Relaxed structures from a DFT study of the etch step HBr(g) → Br (on 1 Hf) + H (on 1 O) (HBr splitting its H-Br bond, starting over Hf and O) on aminated monoclinic HfO2(001), with 3.8 bridging NH2 and 3.8 bridging OH per nm²

They can include metastable forms and reference structures, such as a clean host or a free molecule. Learned potentials proposed many of the starting structures, and made any amorphous part.

A slab (BrH25Hf32N8O64), relaxed in r2SCAN+rVV10 with the first 40 atoms held:
130
Lattice="10.179 0 0 0 10.3684 0 0 0 27.5" pbc="T T F"
H 9.373 1.047 6
H 4.284 1.05 6.001
H 4.287 6.232 6
H 9.374 6.232 6.001
H 3.098 2.048 6.49
H 8.188 2.046 6.488
H 3.101 7.231 6.486
H 8.187 7.23 6.488
N 3.767 1.36 6.815
N 8.857 1.359 6.814
N 3.769 6.543 6.813
N 8.856 6.543 6.815
O 4.429 3.962 7.258
O 9.518 3.962 7.258
O 4.428 9.146 7.258
O 9.518 9.146 7.258
H 0.518 0.019 7.366
H 5.608 0.019 7.365
H 0.519 5.203 7.365
H 5.607 5.203 7.37
O 1.145 0.739 7.639
O 6.234 0.739 7.64
O 1.146 5.925 7.638
O 6.234 5.923 7.642
Hf 2.993 4.974 8.156
Hf 8.082 4.974 8.157
Hf 2.992 10.159 8.157
Hf 8.082 10.158 8.157
Hf 5.071 2.413 8.383
Hf 10.161 2.412 8.382
Hf 5.071 7.597 8.383
Hf 10.16 7.596 8.383
O 1.775 3.385 8.637
O 6.864 3.384 8.637
O 1.775 8.568 8.637
O 6.864 8.569 8.637
O 3.574 1.24 9.471
O 8.664 1.239 9.47
O 3.574 6.424 9.47
O 8.663 6.423 9.471
O 4.039 3.893 9.769
O 9.129 3.895 9.768
O 4.041 9.084 9.776
O 9.126 9.082 9.781
O 0.782 1.687 10.328
O 5.872 1.689 10.333
O 0.785 6.875 10.319
O 5.871 6.879 10.325
Hf 2.465 2.772 10.653
Hf 7.556 2.775 10.655
Hf 2.464 7.964 10.656
Hf 7.548 7.968 10.662
Hf 4.706 0.218 11.12
Hf 9.788 0.222 11.116
Hf 4.699 5.403 11.098
Hf 9.785 5.412 11.098
O 1.316 4.298 11.355
O 6.413 4.298 11.354
O 1.319 9.485 11.371
O 6.418 9.493 11.383
O 3.131 6.516 12.035
O 8.215 6.521 12.039
O 3.128 1.332 12.061
O 8.211 1.336 12.072
O 3.617 3.836 12.322
O 8.717 3.838 12.319
O 3.626 9.026 12.33
O 8.714 9.033 12.352
O 0.345 0.877 13.009
O 5.432 0.866 13.036
O 5.437 6.048 12.986
O 0.342 6.067 12.988
Hf 2.051 4.957 13.242
Hf 7.157 4.962 13.25
Hf 2.055 10.133 13.278
Hf 7.164 10.143 13.306
Hf 4.258 2.385 13.722
Hf 9.362 2.391 13.723
Hf 4.313 7.573 13.704
Hf 9.372 7.584 13.73
O 0.878 3.479 14.03
O 5.947 3.492 14.028
O 0.901 8.647 14.027
O 6.017 8.636 14.011
O 2.716 6.45 14.585
O 7.8 6.462 14.597
O 2.69 1.26 14.658
O 7.793 1.293 14.684
O 3.166 3.937 14.885
O 8.257 3.948 14.868
O 3.211 9.093 14.885
O 8.313 9.159 14.962
O 4.93 1.833 15.733
O 10.068 1.803 15.715
O 10.083 6.936 15.698
O 4.973 6.964 15.702
Hf 1.655 2.799 15.944
Hf 6.708 2.812 15.929
Hf 1.694 7.901 15.945
Hf 6.743 8.005 16.011
Hf 3.87 0.096 16.217
Hf 3.756 5.397 16.204
Hf 8.809 5.407 16.212
Hf 8.863 0.243 16.349
O 0.47 9.484 16.612
O 5.583 9.585 16.615
O 0.515 4.449 16.661
O 5.613 4.472 16.705
H 1.13 5.163 16.97
H 6.24 5.198 16.99
H 6.494 0.452 17.084
O 2.334 6.404 17.126
O 7.396 6.415 17.134
O 7.174 1.19 17.183
O 2.433 1.255 17.194
H 0.771 9.884 17.444
N 2.961 3.825 17.535
N 8.068 3.75 17.481
N 2.955 9.008 17.577
N 8.005 9.022 17.606
H 8.785 3.094 17.788
H 3.643 3.151 17.859
H 3.597 8.298 17.91
H 1.964 1.187 18.045
H 8.676 8.353 17.965
H 7.56 3.997 18.324
H 2.457 4.151 18.352
H 2.433 9.296 18.399
H 7.48 9.349 18.409
Br 9.999 1.086 18.908

A slab (BrH25Hf32N8O64), relaxed in r2SCAN+rVV10 with the first 40 atoms held:
130
Lattice="10.179 0 0 0 10.3684 0 0 0 27.5" pbc="T T F"
H 9.373 1.047 6
H 4.284 1.05 6.001
H 4.287 6.232 6
H 9.374 6.232 6.001
H 3.098 2.048 6.49
H 8.188 2.046 6.488
H 3.101 7.231 6.486
H 8.187 7.23 6.488
N 3.767 1.36 6.815
N 8.857 1.359 6.814
N 3.769 6.543 6.813
N 8.856 6.543 6.815
O 4.429 3.962 7.258
O 9.518 3.962 7.258
O 4.428 9.146 7.258
O 9.518 9.146 7.258
H 0.518 0.019 7.366
H 5.608 0.019 7.365
H 0.519 5.203 7.365
H 5.607 5.203 7.37
O 1.145 0.739 7.639
O 6.234 0.739 7.64
O 1.146 5.925 7.638
O 6.234 5.923 7.642
Hf 2.993 4.974 8.156
Hf 8.082 4.974 8.157
Hf 2.992 10.159 8.157
Hf 8.082 10.158 8.157
Hf 5.071 2.413 8.383
Hf 10.161 2.412 8.382
Hf 5.071 7.597 8.383
Hf 10.16 7.596 8.383
O 1.775 3.385 8.637
O 6.864 3.384 8.637
O 1.775 8.568 8.637
O 6.864 8.569 8.637
O 3.574 1.24 9.471
O 8.664 1.239 9.47
O 3.574 6.424 9.47
O 8.663 6.423 9.471
O 4.039 3.896 9.771
O 9.128 3.895 9.77
O 4.044 9.082 9.772
O 9.125 9.083 9.779
O 0.776 1.696 10.334
O 5.877 1.686 10.327
O 0.781 6.88 10.329
O 5.871 6.876 10.324
Hf 2.464 2.774 10.651
Hf 7.557 2.775 10.658
Hf 2.466 7.962 10.654
Hf 7.548 7.966 10.659
Hf 4.71 0.219 11.113
Hf 9.784 0.223 11.116
Hf 4.693 5.409 11.103
Hf 9.789 5.405 11.104
O 1.325 9.498 11.349
O 1.324 4.305 11.356
O 6.407 4.297 11.359
O 6.416 9.484 11.389
O 3.135 1.332 12.043
O 3.128 6.518 12.043
O 8.217 6.521 12.04
O 8.207 1.334 12.082
O 3.62 3.84 12.325
O 8.714 3.833 12.318
O 3.632 9.023 12.321
O 8.712 9.031 12.344
O 0.332 0.854 13.019
O 5.441 0.876 13.021
O 0.326 6.035 13.014
O 5.44 6.063 12.992
Hf 7.158 4.967 13.239
Hf 2.046 4.941 13.262
Hf 2.055 10.122 13.258
Hf 7.161 10.142 13.307
Hf 4.261 2.389 13.706
Hf 9.375 2.388 13.737
Hf 4.298 7.582 13.712
Hf 9.382 7.593 13.719
O 0.885 3.457 14.018
O 5.954 3.499 14.029
O 0.926 8.6 13.975
O 6.003 8.65 14.037
O 2.698 1.264 14.595
O 2.72 6.445 14.597
O 7.801 6.468 14.6
O 7.772 1.276 14.726
O 3.175 3.922 14.903
O 8.26 3.954 14.863
O 3.197 9.108 14.877
O 8.324 9.145 14.944
O 4.961 1.807 15.717
O 10.039 1.831 15.72
O 4.968 6.981 15.729
O 10.059 6.994 15.739
Hf 6.709 2.831 15.912
Hf 1.702 7.907 15.948
Hf 1.673 2.753 16.006
Hf 6.777 7.929 15.978
Hf 3.74 0.198 16.205
Hf 3.747 5.386 16.222
Hf 8.844 5.392 16.204
Hf 8.904 0.224 16.338
O 0.564 9.626 16.518
O 0.52 4.456 16.68
O 5.617 4.469 16.692
O 5.572 9.576 16.684
H 1.142 5.168 16.987
H 6.249 5.193 16.981
H 1.123 10.298 16.981
O 2.361 1.239 17.118
O 2.32 6.395 17.129
O 7.4 6.374 17.122
H 6.158 10.268 17.065
O 7.19 1.21 17.232
N 8.061 3.769 17.486
N 2.937 9.002 17.538
N 2.979 3.827 17.566
N 8.027 8.963 17.55
H 8.799 3.144 17.814
H 8.741 8.298 17.832
H 3.617 3.113 17.897
H 3.593 8.32 17.898
H 7.511 1.41 18.13
H 7.581 4.089 18.32
H 2.4 9.332 18.334
H 2.452 4.134 18.375
H 7.574 9.23 18.417
Br 9.705 1.088 18.914
